Relaxed point defects in Cs2Pd3Se4 (Fmmm)

Each is one defect in a periodic cell, named by the atoms that it adds and removes. Nearby atoms may have rearranged, and its site needn't be the most stable one. Unless it was free, the lattice is the bulk crystal's, which may come from another functional.

Pd in place of one Cs atom (Cs11Pd19Se24, charge +1), relaxed in r2SCAN:
54
Lattice="0 11.1652 0 -9.8292 0 -7.2702 -9.8292 0 7.2702" pbc="T T T"
Pd -9.871 0.018 -7.214
Se -9.828 2.03 -5.564
Se -9.829 9.175 -5.563
Cs -9.828 5.597 -4.93
Pd -9.826 0.023 -4.26
Cs -16.405 0.004 -2.276
Cs -3.253 0.003 -2.285
Cs -13.103 5.578 -2.235
Cs -6.557 5.578 -2.234
Se -13.121 1.874 -1.595
Se -6.535 1.873 -1.596
Se -16.409 3.705 -1.606
Se -9.828 3.668 -1.619
Se -3.247 3.704 -1.605
Se -16.413 7.474 -1.603
Se -9.828 7.462 -1.62
Se -3.244 7.472 -1.602
Se -13.109 9.284 -1.599
Se -6.546 9.285 -1.598
Pd -18 2.745 0.022
Pd -1.663 2.732 0.022
Pd -14.767 2.786 0.001
Pd -11.489 2.818 -0.005
Pd -8.168 2.815 -0.005
Pd -4.882 2.775 0.001
Pd -16.374 5.588 0.001
Pd -9.835 5.571 -0.029
Pd -3.278 5.587 0.002
Pd -11.485 8.329 -0.011
Pd -8.173 8.333 -0.012
Pd -18.004 8.432 0.029
Pd -14.755 8.373 0
Pd -4.895 8.382 0.001
Pd -1.663 8.444 0.03
Pd -13.157 11.161 -0.001
Pd -6.487 11.161 -0.001
Se -13.123 1.882 1.608
Se -6.532 1.882 1.608
Se -16.392 3.723 1.62
Se -9.827 3.71 1.604
Se -3.264 3.721 1.621
Se -9.828 7.436 1.601
Se -16.389 7.453 1.621
Se -3.268 7.451 1.622
Se -13.109 9.274 1.605
Se -6.546 9.275 1.605
Cs -9.83 11.158 1.897
Cs -13.091 5.577 2.249
Cs -6.567 5.577 2.25
Cs -16.272 0 2.389
Cs -3.385 -0.001 2.398
Cs -9.828 5.591 5.01
Se -9.83 1.83 5.692
Se -9.831 9.355 5.702

Se in place of one Pd atom (Cs24Pd35Se49, charge +2), relaxed in r2SCAN:
108
Lattice="0 0 -14.5405 -9.8292 11.1652 -7.2702 9.8292 11.1652 -7.2702" pbc="T T T"
Se 0.013 20.259 -27.407
Cs -3.26 16.746 -24.057
Cs 3.264 16.747 -24.055
Se 0 14.855 -23.415
Se 0.001 18.612 -23.42
Pd -1.646 13.942 -21.81
Pd 1.648 13.942 -21.811
Pd -4.933 13.971 -21.811
Pd 4.94 13.964 -21.812
Pd 0.001 16.737 -21.809
Pd -1.618 19.564 -21.811
Pd 1.622 19.561 -21.811
Se -3.299 9.289 -20.203
Se 3.296 9.29 -20.205
Se -3.299 13.042 -20.201
Se 3.302 13.042 -20.202
Se 0.001 14.854 -20.205
Se 0.002 18.615 -20.2
Cs -6.61 11.162 -19.609
Cs 0 11.163 -19.579
Cs 6.606 11.158 -19.608
Cs -3.261 16.746 -19.564
Cs 3.265 16.746 -19.568
Cs 0.001 5.703 -16.846
Cs -9.827 11.165 -16.788
Cs -3.292 11.166 -16.82
Cs 3.292 11.167 -16.822
Cs -0.004 16.629 -16.844
Se -3.274 3.759 -16.155
Se 3.279 3.764 -16.153
Se -3.285 7.492 -16.159
Se 3.29 7.498 -16.158
Se -6.563 9.297 -16.159
Se 0.001 9.307 -16.157
Se 6.566 9.297 -16.16
Se -6.566 13.03 -16.161
Se 0.005 13.022 -16.156
Se 6.567 13.029 -16.159
Se -3.284 14.832 -16.157
Se 3.288 14.835 -16.159
Se 3.283 18.563 -16.155
Se 0.012 20.255 -16.217
Se -3.274 18.57 -16.149
Pd -1.592 2.957 -14.543
Pd 1.596 2.971 -14.543
Pd -3.259 5.63 -14.543
Pd 3.264 5.635 -14.542
Pd -4.922 8.398 -14.54
Pd -1.631 8.378 -14.542
Pd 1.63 8.372 -14.542
Pd 4.931 8.394 -14.54
Pd -6.596 11.164 -14.542
Pd -0.007 11.164 -14.541
Pd 6.604 11.163 -14.541
Pd -4.926 13.932 -14.543
Pd -1.629 13.946 -14.541
Pd 4.929 13.934 -14.543
Pd 1.633 13.958 -14.54
Pd -3.272 16.696 -14.541
Pd 3.26 16.695 -14.54
Pd -1.594 19.383 -14.541
Pd 1.6 19.354 -14.542
Se 0.002 2.072 -12.868
Se -3.273 3.759 -12.931
Se 3.278 3.764 -12.93
Se -3.283 7.491 -12.925
Se 3.288 7.497 -12.924
Se -6.564 9.297 -12.923
Se 0.001 9.305 -12.926
Se 6.568 9.297 -12.922
Se -6.564 13.03 -12.924
Se 0.005 13.021 -12.925
Se 6.566 13.03 -12.924
Se -3.286 14.831 -12.926
Se 3.291 14.835 -12.923
Se -3.275 18.571 -12.933
Se 3.282 18.564 -12.927
Cs -9.826 11.165 -12.294
Cs -3.291 11.162 -12.262
Cs 3.292 11.164 -12.261
Cs 0.002 5.7 -12.236
Cs -0.004 16.628 -12.24
Cs -3.259 5.582 -9.517
Cs 3.266 5.584 -9.513
Cs -6.611 11.166 -9.473
Cs -0.001 11.165 -9.503
Cs 6.607 11.163 -9.476
Se 0.001 3.714 -8.883
Se -0.001 7.474 -8.879
Se -3.3 9.289 -8.88
Se 3.297 9.29 -8.881
Se -3.299 13.042 -8.879
Se 3.301 13.044 -8.88
Pd -1.619 2.766 -7.272
Pd 1.62 2.763 -7.272
Pd -0.002 5.591 -7.274
Pd -4.934 8.361 -7.271
Pd -1.647 8.385 -7.272
Pd 1.645 8.388 -7.273
Pd 4.933 8.361 -7.272
Pd -3.309 11.165 -7.271
Pd 3.308 11.167 -7.273
Se 9.783 11.164 -7.272
Se 0 3.716 -5.663
Se 0.001 7.473 -5.667
Cs -3.257 5.582 -5.026
Cs 3.265 5.583 -5.03
Se 0.003 2.072 -1.679

One Cs vacancy (Cs23Pd36Se48, charge -1), relaxed in r2SCAN:
107
Lattice="0 0 -14.5405 -9.8292 11.1652 -7.2702 9.8292 11.1652 -7.2702" pbc="T T T"
Se -0.001 20.453 -27.517
Cs -3.268 16.763 -24.058
Cs 3.267 16.763 -24.058
Se -6.536 14.879 -23.452
Se 6.535 14.878 -23.454
Se -0.001 14.87 -23.43
Se -0.001 18.633 -23.406
Pd -4.919 13.945 -21.824
Pd 4.917 13.945 -21.826
Pd -1.641 13.952 -21.812
Pd 1.64 13.953 -21.812
Pd -0.002 16.742 -21.815
Pd -1.65 19.526 -21.802
Pd 1.65 19.525 -21.803
Se -3.288 9.3 -20.202
Se 3.286 9.3 -20.203
Se -3.288 13.029 -20.202
Se 3.288 13.029 -20.203
Se -6.559 14.86 -20.215
Se -0.001 14.861 -20.193
Se 6.557 14.861 -20.216
Se 0.001 18.605 -20.191
Cs 0 22.326 -19.859
Cs 0 11.162 -19.57
Cs -3.276 16.75 -19.573
Cs 3.276 16.749 -19.572
Cs -6.744 11.166 -19.385
Cs 6.741 11.165 -19.384
Cs 0 5.576 -16.802
Cs -3.293 11.165 -16.797
Cs 3.291 11.165 -16.797
Cs -0.001 16.757 -16.801
Se -3.265 7.451 -16.165
Se 3.267 7.451 -16.163
Se 0.001 9.299 -16.165
Se -0.001 13.03 -16.162
Se -3.266 14.879 -16.164
Se 3.264 14.879 -16.162
Se -0.002 20.458 -16.2
Se -6.539 9.279 -16.131
Se 6.539 9.278 -16.129
Se -6.539 13.048 -16.129
Se 6.537 13.048 -16.128
Pd -1.638 2.794 -14.58
Pd 1.636 2.794 -14.579
Pd -3.272 5.574 -14.554
Pd 3.271 5.574 -14.551
Pd -3.27 16.756 -14.553
Pd 3.268 16.757 -14.552
Pd -1.637 19.538 -14.579
Pd 1.634 19.539 -14.58
Pd -4.894 8.364 -14.536
Pd -1.63 8.37 -14.547
Pd 1.632 8.371 -14.547
Pd 4.896 8.363 -14.533
Pd -6.523 11.163 -14.536
Pd -0.001 11.163 -14.541
Pd 6.521 11.163 -14.535
Pd -4.895 13.966 -14.535
Pd -1.633 13.959 -14.547
Pd 1.63 13.959 -14.545
Pd 4.893 13.964 -14.534
Se -0.001 1.88 -12.978
Se -3.248 7.434 -12.923
Se 3.248 7.436 -12.92
Se -6.53 9.282 -12.922
Se 0 9.292 -12.927
Se 6.532 9.283 -12.919
Se -6.529 13.044 -12.92
Se -0.002 13.035 -12.925
Se 6.527 13.043 -12.919
Se -3.249 14.896 -12.922
Se 3.247 14.896 -12.921
Cs 0 5.558 -12.284
Cs -3.28 11.163 -12.296
Cs 3.278 11.164 -12.296
Cs -0.001 16.772 -12.285
Cs -3.269 5.565 -9.517
Cs 3.266 5.565 -9.517
Cs -6.58 11.165 -9.529
Cs -0.001 11.163 -9.518
Cs 6.577 11.165 -9.528
Se -0.002 3.69 -8.864
Se -6.538 7.453 -8.911
Se -0.001 7.453 -8.888
Se 6.536 7.452 -8.911
Se -3.272 9.291 -8.895
Se 3.27 9.291 -8.895
Se -3.272 13.036 -8.896
Se 3.27 13.036 -8.896
Pd -1.653 2.8 -7.259
Pd 1.65 2.799 -7.261
Pd 0.001 5.582 -7.273
Pd -4.92 8.386 -7.282
Pd -1.641 8.374 -7.27
Pd 1.639 8.374 -7.271
Pd 4.918 8.385 -7.282
Pd -3.283 11.164 -7.28
Pd 3.28 11.164 -7.281
Se -6.563 7.472 -5.675
Se -0.001 7.464 -5.652
Se 6.561 7.47 -5.675
Se 0 3.72 -5.649
Cs -3.276 5.576 -5.033
Cs 3.275 5.575 -5.032
Se -0.001 1.875 -1.658
Pd -0.002 0.001 -0.044
